Relaxed structures from a DFT study of F on O's site in amorphous In-Ga-Zn oxide (In:Ga:Zn = 5:1:6)

They can include metastable forms and reference structures, such as a clean host or a free molecule. Learned potentials proposed many of the starting structures, and made any amorphous part.

A periodic cell (FGa6In30O89Zn36, charge +1), relaxed in r2SCAN:
162
Lattice="12.7285 0 0 0 12.7285 0 0 0 12.7285" pbc="T T T"
O 7.342 12.623 0.005
Zn 0.726 1.798 0.088
O 8.221 2.992 0.057
O 5.251 7.131 0.229
In 4.85 4.999 0.281
O 0.107 5.45 0.326
Ga 12.473 7.303 0.288
O 11.701 2.414 0.445
O 8.28 5.902 0.395
In 7.073 10.463 0.437
Zn 11.264 4.336 0.452
Zn 4.002 1.183 0.956
Zn 9.23 7.439 0.986
O 11.94 10.015 0.98
O 2.768 5.626 1.103
O 3.415 8.973 1.155
O 9.037 10.522 1.347
O 2.15 1.196 1.417
O 9.721 0.876 1.549
In 10.768 11.739 1.459
Zn 1.369 12.078 1.534
O 5.769 1.383 1.763
In 8.235 4.331 1.828
Zn 5.206 8.358 1.786
O 0.451 7.706 1.958
In 7.736 0.672 2.133
O 10.292 4.135 2.129
O 6.003 4.577 2.08
O 12.388 0.202 2.253
In 1.025 5.536 2.342
O 6.495 9.702 2.317
Zn 1.908 8.926 2.366
In 11.261 2.136 2.544
O 9.982 7.999 2.702
O 0.313 3.42 2.844
Zn 11.767 9.019 2.761
Zn 8.59 9.473 2.907
O 1.451 10.739 2.943
O 7.836 2.654 3.113
O 5.116 7.184 3.338
In 1.858 2.082 3.384
In 5.669 2.791 3.413
Ga 6.261 5.804 3.492
O 8.09 5.79 3.504
O 7.861 12.073 3.648
O 12.116 6.108 3.747
O 10.86 10.989 3.689
O 3.633 3.034 3.821
O 4.591 12.039 3.836
Zn 12.685 11.898 3.961
In 10.072 6.268 4.07
O 2.303 8.396 4.241
In 6.304 10.784 4.249
O 1.782 5.425 4.286
O 1.8 0.207 4.37
O 10.424 1.467 4.427
In 2.961 10.926 4.389
Zn 9.573 12.453 4.416
Zn 9.132 2.968 4.53
Ga 4.014 7.848 4.662
O 5.604 4.668 4.832
Zn 0.728 7.261 4.809
O 8.181 9.497 4.803
In 12.609 4.33 4.898
O 12.384 9.057 4.904
O 4.676 9.532 4.986
O 6.067 1.547 5.052
O 10.487 4.331 5.124
In 3.429 4.65 5.214
O 0.976 2.591 5.389
Zn 4.677 0.328 5.489
In 10.361 9.759 5.469
O 10.034 7.592 5.817
O 3.9 6.622 6
Ga 1.384 0.903 6.065
O 12.679 12.15 6.066
O 8.094 3.464 6.217
Zn 8.127 8.19 6.256
O 5.973 11.552 6.316
O 9.641 11.676 6.273
O 0.157 5.969 6.431
Ga 6.981 1.982 6.531
In 0.631 10.107 6.547
O 2.626 10.938 6.547
O 3.218 0.958 6.73
In 6.387 4.821 6.75
Zn 10.001 3.757 6.936
Zn 4.707 10.196 6.941
In 11.037 0.325 7.148
O 7.467 6.596 7.111
O 2.984 4.196 7.217
In 11.487 7.225 7.351
Zn 2.956 7.604 7.385
O 5.768 2.941 7.549
O 11.386 9.44 7.486
In 7.761 11.468 7.455
O 7.819 0.799 7.624
Zn 3.841 2.504 7.745
Zn 1.304 5.066 7.677
O 1.263 8.523 7.657
O 7.92 9.445 7.734
F 0.399 1.264 7.757
O 10.366 2.134 7.905
O 10.348 5.38 7.998
O 4.532 8.603 7.964
Zn 3.17 12.208 8.106
Zn 6.063 7.458 8.302
O 5.576 5.553 8.58
Zn 8.512 5.77 8.558
O 2.171 6.462 8.862
O 11.008 11.984 8.944
O 0.417 3.924 9.01
O 4.596 11.29 9.031
In 8.645 1.87 9.2
Ga 11.214 10.183 9.209
O 8.083 3.887 9.336
In 3.705 5.207 9.344
O 2.501 0.678 9.48
O 11.935 7.031 9.497
O 4.085 3.181 9.592
Zn 6.082 3.574 9.623
In 0.976 2.093 9.704
In 11.523 4.928 9.68
Zn 7.963 9.483 9.707
In 1.214 8.205 9.774
Zn 4.695 9.428 9.819
O 7.609 11.487 9.839
O 6.384 8.368 10.022
O 9.87 9.379 10.206
O 0.05 9.958 10.188
O 8.65 6.54 10.316
O 6.599 1.584 10.362
In 5.687 12.276 10.535
Zn 10.305 7.503 10.562
Zn 11.36 12.723 10.702
O 9.694 1.174 10.812
O 3.136 8.912 10.815
Zn 2.184 12.478 11.119
O 0.324 0.699 11.154
Zn 3.59 2.248 11.153
O 10.539 4.362 11.348
Zn 8.712 12.228 11.291
In 8.454 4.619 11.363
O 6.313 4.927 11.361
O 3.377 5.607 11.354
O 1.756 2.951 11.568
In 6.909 7.119 11.626
O 4.104 0.432 11.8
O 1.028 7.98 11.924
O 5.411 10.576 11.873
O 10.43 11.585 11.999
Zn 0.338 10.032 12.12
Zn 1.858 4.71 12.273
In 6.44 1.947 12.42
In 3.111 7.442 12.401
Zn 10.024 9.664 12.351
Zn 3.584 10.297 12.389
O 10.785 7.697 12.462
O 8.075 8.691 12.478
O 1.87 11.237 12.531
Zn 9.914 1.916 12.565
O 4.595 2.952 12.705

A periodic cell (FGa6In30O89Zn36, charge +1), relaxed in HSE06:
162
Lattice="12.7285 0 0 0 12.7285 0 0 0 12.7285" pbc="T T T"
O 8.204 2.997 0.049
O 7.345 12.625 0.032
Zn 0.725 1.809 0.084
O 5.259 7.124 0.228
In 4.87 5.002 0.273
O 0.108 5.443 0.342
Ga 12.481 7.291 0.281
O 11.69 2.402 0.436
Zn 11.265 4.323 0.446
O 8.282 5.89 0.399
In 7.081 10.467 0.451
Zn 3.998 1.202 0.948
Zn 9.23 7.436 0.975
O 11.932 10.021 0.967
O 2.765 5.63 1.105
O 3.414 8.954 1.155
O 9.042 10.513 1.347
O 2.146 1.208 1.429
In 10.755 11.738 1.448
O 9.708 0.866 1.542
Zn 1.37 12.083 1.543
O 5.77 1.397 1.765
In 8.233 4.327 1.824
Zn 5.209 8.351 1.79
O 0.44 7.708 1.951
In 7.732 0.687 2.144
O 10.277 4.098 2.115
O 6.001 4.584 2.083
O 12.37 0.18 2.239
In 1.024 5.542 2.341
O 6.494 9.713 2.318
Zn 1.909 8.921 2.376
In 11.257 2.122 2.525
O 9.967 7.987 2.707
Zn 11.737 9.009 2.725
O 0.305 3.41 2.838
Zn 8.594 9.481 2.92
O 1.474 10.742 2.956
O 7.819 2.663 3.106
In 1.858 2.104 3.391
In 5.663 2.798 3.411
O 5.15 7.196 3.355
Ga 6.272 5.8 3.495
O 8.101 5.773 3.509
O 7.849 12.082 3.646
O 12.106 6.104 3.741
O 10.854 10.972 3.695
O 3.634 3.045 3.822
O 4.599 12.056 3.842
Zn 12.677 11.89 3.956
In 10.07 6.272 4.082
O 2.291 8.344 4.221
In 6.296 10.791 4.237
O 1.764 5.389 4.275
O 1.786 0.228 4.362
O 10.404 1.47 4.38
In 2.963 10.975 4.386
Zn 9.572 12.444 4.417
Zn 9.135 2.982 4.512
Ga 4.006 7.853 4.644
O 5.602 4.682 4.84
Zn 0.713 7.254 4.807
O 8.195 9.51 4.815
In 12.605 4.328 4.88
O 12.39 9.069 4.932
O 4.645 9.549 4.949
O 6.064 1.577 5.06
O 10.498 4.335 5.125
In 3.426 4.666 5.204
O 0.956 2.591 5.382
Zn 4.698 0.337 5.496
In 10.376 9.758 5.479
O 10.037 7.592 5.82
O 3.885 6.631 5.979
Ga 1.381 0.912 6.06
O 12.687 12.142 6.075
O 8.097 3.468 6.216
Zn 8.135 8.198 6.272
O 5.975 11.537 6.305
O 9.651 11.675 6.282
O 0.153 5.978 6.435
Ga 6.987 1.998 6.533
O 2.626 10.951 6.525
In 0.644 10.096 6.552
O 3.215 0.964 6.727
In 6.387 4.829 6.745
Zn 10.007 3.735 6.931
Zn 4.678 10.193 6.908
O 7.473 6.588 7.12
In 11.055 0.287 7.174
O 2.976 4.202 7.188
In 11.468 7.202 7.352
Zn 2.975 7.601 7.393
In 7.754 11.471 7.438
O 5.778 2.959 7.547
O 11.399 9.412 7.495
O 7.786 0.795 7.634
Zn 3.844 2.531 7.726
Zn 1.301 5.059 7.685
O 1.319 8.571 7.697
O 7.928 9.466 7.737
F 0.409 1.264 7.759
O 10.344 2.089 7.882
O 4.554 8.61 7.949
O 10.346 5.356 8.002
Zn 3.175 12.233 8.115
Zn 6.073 7.458 8.313
O 5.562 5.56 8.562
Zn 8.512 5.747 8.568
O 2.18 6.455 8.865
O 0.398 3.913 9.018
O 11.043 11.955 8.953
O 4.581 11.301 9.053
In 8.64 1.857 9.193
Ga 11.227 10.155 9.216
O 8.085 3.864 9.353
In 3.716 5.221 9.359
O 2.501 0.705 9.489
O 11.923 7.014 9.484
O 4.087 3.204 9.581
Zn 6.084 3.564 9.618
In 0.978 2.098 9.713
In 11.516 4.925 9.679
Zn 7.96 9.502 9.707
In 1.225 8.198 9.779
Zn 4.687 9.427 9.801
O 7.599 11.495 9.847
O 6.385 8.371 10.03
O 9.872 9.373 10.209
O 0.05 9.924 10.202
O 8.645 6.532 10.321
O 6.588 1.568 10.38
In 5.683 12.269 10.545
Zn 10.3 7.5 10.57
Zn 11.356 12.718 10.707
O 9.687 1.175 10.8
O 3.148 8.896 10.825
O 0.322 0.71 11.146
Zn 3.604 2.26 11.141
Zn 2.191 12.5 11.133
O 10.53 4.382 11.341
Zn 8.699 12.242 11.298
In 8.447 4.623 11.368
O 6.319 4.955 11.355
O 3.386 5.611 11.361
O 1.764 2.954 11.566
In 6.911 7.126 11.626
O 4.106 0.444 11.8
O 1.04 7.953 11.918
O 5.424 10.599 11.901
O 10.417 11.592 12.002
Zn 0.364 10.023 12.127
Zn 1.869 4.71 12.28
Zn 10.031 9.666 12.348
In 6.442 1.933 12.427
In 3.121 7.434 12.407
Zn 3.593 10.28 12.396
O 10.795 7.692 12.466
O 8.066 8.69 12.487
O 1.882 11.239 12.535
Zn 9.894 1.911 12.564
O 4.617 2.964 12.693

A periodic cell (FGa6In30O89Zn36, charge -1), relaxed in r2SCAN:
162
Lattice="12.7285 0 0 0 12.7285 0 0 0 12.7285" pbc="T T T"
O 4.549 2.939 0.028
O 8.187 2.986 0.034
O 7.344 12.605 0.012
Zn 0.731 1.719 0.076
In 4.792 4.999 0.323
O 0.057 5.44 0.323
O 5.162 7.155 0.264
Ga 12.429 7.291 0.291
O 11.708 2.357 0.393
Zn 11.236 4.291 0.373
O 8.264 5.914 0.425
In 6.994 10.491 0.46
Zn 3.984 1.139 0.967
Zn 9.149 7.48 1.024
O 2.725 5.576 1.098
O 12.264 10.231 1.117
O 3.266 8.989 1.151
O 9.016 10.45 1.341
O 2.112 1.06 1.416
O 9.71 0.827 1.463
In 10.731 11.683 1.465
Zn 1.137 11.876 1.462
O 5.777 1.365 1.763
In 8.223 4.335 1.823
Zn 5.1 8.421 1.784
O 0.466 7.7 1.942
O 10.274 4.047 2.042
O 5.989 4.582 2.087
In 7.753 0.653 2.153
O 6.016 10.028 2.175
In 0.985 5.512 2.297
O 12.338 0.168 2.361
In 11.206 2.096 2.489
Zn 1.865 8.968 2.482
O 10.032 7.993 2.654
Zn 11.791 8.997 2.775
O 0.272 3.352 2.868
O 7.839 2.649 3.084
Zn 8.949 9.688 3.125
O 1.533 10.819 3.089
In 1.873 2.087 3.264
O 5.083 7.207 3.314
In 5.693 2.771 3.431
Ga 6.239 5.827 3.488
O 8.077 5.77 3.501
O 10.748 10.813 3.628
O 7.957 12.037 3.634
O 12.061 5.998 3.657
O 3.651 3 3.757
O 4.783 12.348 3.877
In 10.038 6.362 4.078
Zn 12.646 11.952 4.066
O 1.806 5.493 4.204
In 6.339 10.772 4.175
O 10.358 1.487 4.332
In 3.128 11.318 4.278
O 2.258 8.384 4.383
Zn 9.11 2.987 4.531
O 7.779 9.263 4.541
O 1.654 0.407 4.564
Zn 9.578 12.489 4.64
Ga 4.049 7.913 4.674
O 12.393 8.77 4.748
O 5.563 4.661 4.809
Zn 0.683 7.062 4.783
O 4.615 9.652 4.845
In 12.554 4.31 4.865
O 6.236 1.654 5.129
O 10.462 4.363 5.092
In 3.353 4.596 5.204
O 1.39 3.031 5.411
Zn 4.953 0.375 5.677
O 10.049 7.706 5.74
In 10.771 9.889 5.685
In 1.217 9.675 5.92
O 12.526 11.292 5.919
O 3.952 6.62 5.959
Ga 1.782 1.408 6.108
Zn 8.184 8.323 6.148
O 8.139 3.58 6.23
O 9.458 11.406 6.207
O 6.061 11.588 6.346
O 2.821 11.011 6.37
O 0.119 5.856 6.458
Ga 7.107 2.092 6.633
In 6.3 4.941 6.728
O 3.443 1.042 6.829
Zn 9.962 3.975 6.923
Zn 4.7 10.296 6.867
O 7.48 6.66 6.97
O 3.12 4.255 7.278
In 11.443 7.176 7.358
Zn 3.038 7.561 7.394
F 0.49 1.405 7.482
In 7.838 11.492 7.502
O 5.843 3.027 7.602
O 1.291 8.465 7.559
O 8.038 0.906 7.657
Zn 1.393 5.095 7.716
O 11.25 9.225 7.664
O 7.677 9.387 7.728
Zn 3.933 2.57 7.923
O 4.525 8.703 7.881
O 10.148 5.623 7.976
In 0.249 11.835 8.006
Zn 6.174 7.707 8.141
Zn 2.923 12.186 8.178
O 10.691 2.926 8.383
O 5.672 5.771 8.562
Zn 8.312 5.889 8.586
O 2.275 6.485 8.871
O 4.449 11.355 9.04
O 11.084 11.839 8.952
In 8.992 2.014 9.126
O 0.559 4.071 9.146
Ga 11.072 10.022 9.301
O 8.05 3.892 9.396
In 3.887 5.33 9.418
O 2.589 0.98 9.512
In 11.35 4.688 9.473
O 11.949 6.884 9.525
Zn 6.169 3.4 9.645
In 0.914 2.191 9.73
O 4.207 3.306 9.704
In 1.141 8.116 9.718
Zn 7.852 9.46 9.702
Zn 4.595 9.458 9.77
O 7.585 11.473 9.796
O 6.268 8.389 10.032
O 12.689 9.83 10.205
O 9.718 9.249 10.256
O 6.527 1.52 10.419
O 8.565 6.574 10.362
In 5.63 12.28 10.5
Zn 10.336 7.354 10.576
Zn 11.347 12.616 10.724
O 9.72 1.109 10.799
O 3.069 8.895 10.788
O 0.31 0.676 11.067
Zn 2.227 12.551 11.073
Zn 3.569 2.274 11.158
O 10.483 4.408 11.317
Zn 8.653 12.242 11.266
In 8.397 4.66 11.389
O 6.249 4.988 11.413
O 3.336 5.629 11.379
O 1.73 2.933 11.628
In 6.797 7.135 11.621
O 4.064 0.429 11.819
O 5.366 10.589 11.807
O 0.979 7.934 11.904
O 10.381 11.492 11.993
Zn 0.355 9.969 12.091
Zn 1.799 4.725 12.223
Zn 9.792 9.62 12.275
In 3.043 7.458 12.408
Zn 3.558 10.299 12.37
O 1.852 11.253 12.437
In 6.401 1.926 12.451
Zn 9.879 1.922 12.533
O 10.755 7.781 12.486
O 7.936 8.675 12.535

A periodic cell (FGa6In30O89Zn36, charge -1), relaxed in HSE06:
162
Lattice="12.7285 0 0 0 12.7285 0 0 0 12.7285" pbc="T T T"
O 4.569 2.957 0.015
O 8.162 2.992 0.022
O 7.35 12.606 0.032
Zn 0.726 1.741 0.076
In 4.808 5.011 0.328
O 0.049 5.437 0.337
O 5.166 7.161 0.271
Ga 12.435 7.286 0.294
O 11.691 2.348 0.381
Zn 11.228 4.282 0.358
O 8.277 5.904 0.429
In 7.01 10.498 0.477
Zn 3.968 1.168 0.962
Zn 9.155 7.48 1.014
O 2.718 5.582 1.113
O 12.242 10.222 1.108
O 3.266 8.98 1.162
O 9.027 10.444 1.345
O 2.098 1.084 1.432
O 9.699 0.82 1.46
In 10.724 11.681 1.457
Zn 1.139 11.886 1.465
O 5.773 1.373 1.771
In 8.223 4.335 1.817
Zn 5.103 8.422 1.793
O 0.461 7.698 1.945
O 10.258 4.014 2.024
O 5.99 4.589 2.09
In 7.753 0.67 2.166
O 6.037 10.021 2.175
O 12.319 0.152 2.349
In 0.975 5.513 2.299
In 11.202 2.085 2.474
Zn 1.864 8.961 2.494
O 10.025 7.985 2.66
Zn 11.779 8.994 2.777
O 0.262 3.354 2.851
O 7.823 2.661 3.077
Zn 8.956 9.684 3.135
O 1.543 10.818 3.083
In 1.861 2.106 3.278
O 5.102 7.209 3.325
In 5.687 2.781 3.429
Ga 6.253 5.827 3.487
O 8.089 5.767 3.496
O 10.746 10.809 3.647
O 7.936 12.051 3.633
O 3.647 3.014 3.747
O 12.055 6 3.658
O 4.776 12.324 3.886
In 10.039 6.371 4.084
Zn 12.659 11.933 4.06
O 1.79 5.479 4.199
In 6.334 10.771 4.166
O 10.342 1.483 4.305
In 3.118 11.317 4.28
O 2.259 8.381 4.393
Zn 9.118 2.997 4.512
O 7.773 9.28 4.547
O 1.659 0.406 4.55
Zn 9.572 12.474 4.635
Ga 4.05 7.915 4.668
O 5.569 4.672 4.808
Zn 0.678 7.059 4.787
O 12.402 8.777 4.762
O 4.616 9.65 4.83
In 12.553 4.317 4.854
O 6.221 1.669 5.127
O 10.47 4.374 5.081
In 3.359 4.614 5.174
O 1.341 2.995 5.368
Zn 4.955 0.373 5.672
O 10.054 7.708 5.739
In 10.793 9.899 5.703
O 3.947 6.62 5.94
In 1.22 9.657 5.947
O 12.544 11.278 5.931
Ga 1.77 1.399 6.098
Zn 8.189 8.326 6.146
O 8.14 3.579 6.221
O 9.459 11.398 6.218
O 2.816 10.998 6.347
O 6.059 11.588 6.355
O 0.115 5.856 6.466
Ga 7.111 2.099 6.618
In 6.295 4.95 6.721
O 3.429 1.044 6.822
Zn 4.687 10.289 6.837
Zn 9.957 3.998 6.907
O 7.483 6.651 6.971
O 3.089 4.238 7.206
In 11.432 7.16 7.357
Zn 3.069 7.537 7.41
F 0.496 1.413 7.479
In 7.83 11.493 7.495
O 5.844 3.035 7.579
O 1.332 8.459 7.581
O 8.027 0.917 7.662
Zn 1.402 5.088 7.735
O 11.27 9.201 7.662
O 7.685 9.393 7.729
Zn 3.92 2.605 7.889
O 4.538 8.71 7.874
O 10.141 5.624 7.987
In 0.271 11.835 8.012
Zn 6.192 7.727 8.143
Zn 2.932 12.209 8.189
O 10.693 2.942 8.359
O 5.656 5.794 8.529
Zn 8.303 5.879 8.596
O 2.312 6.461 8.892
O 11.122 11.813 8.957
In 9.029 2.019 9.094
O 4.423 11.356 9.082
O 0.537 4.06 9.151
Ga 11.101 9.999 9.3
O 8.037 3.858 9.412
O 2.6 1.016 9.527
In 11.34 4.683 9.47
In 3.945 5.36 9.487
O 11.949 6.869 9.517
Zn 6.172 3.301 9.6
In 0.934 2.204 9.747
O 4.211 3.332 9.68
In 1.15 8.087 9.722
Zn 7.861 9.474 9.701
Zn 4.583 9.449 9.76
O 7.572 11.479 9.789
O 6.274 8.399 10.039
O 9.733 9.246 10.248
O 12.703 9.79 10.212
O 8.558 6.571 10.366
O 6.471 1.486 10.453
In 5.612 12.261 10.524
Zn 10.334 7.347 10.58
Zn 11.342 12.62 10.721
O 9.71 1.117 10.778
O 3.081 8.875 10.809
O 0.308 0.693 11.058
Zn 3.59 2.282 11.141
Zn 2.223 12.566 11.083
O 10.46 4.419 11.3
Zn 8.638 12.259 11.256
In 8.371 4.666 11.387
O 6.24 5.049 11.417
O 3.343 5.636 11.413
O 1.743 2.941 11.634
In 6.798 7.158 11.628
O 4.049 0.434 11.834
O 5.379 10.605 11.845
O 0.991 7.909 11.906
O 10.367 11.505 11.991
Zn 0.382 9.954 12.097
Zn 1.804 4.727 12.246
Zn 9.809 9.624 12.268
In 3.048 7.457 12.431
Zn 3.563 10.289 12.381
O 1.855 11.253 12.443
In 6.396 1.912 12.47
Zn 9.854 1.917 12.53
O 10.766 7.779 12.487
O 7.941 8.686 12.535
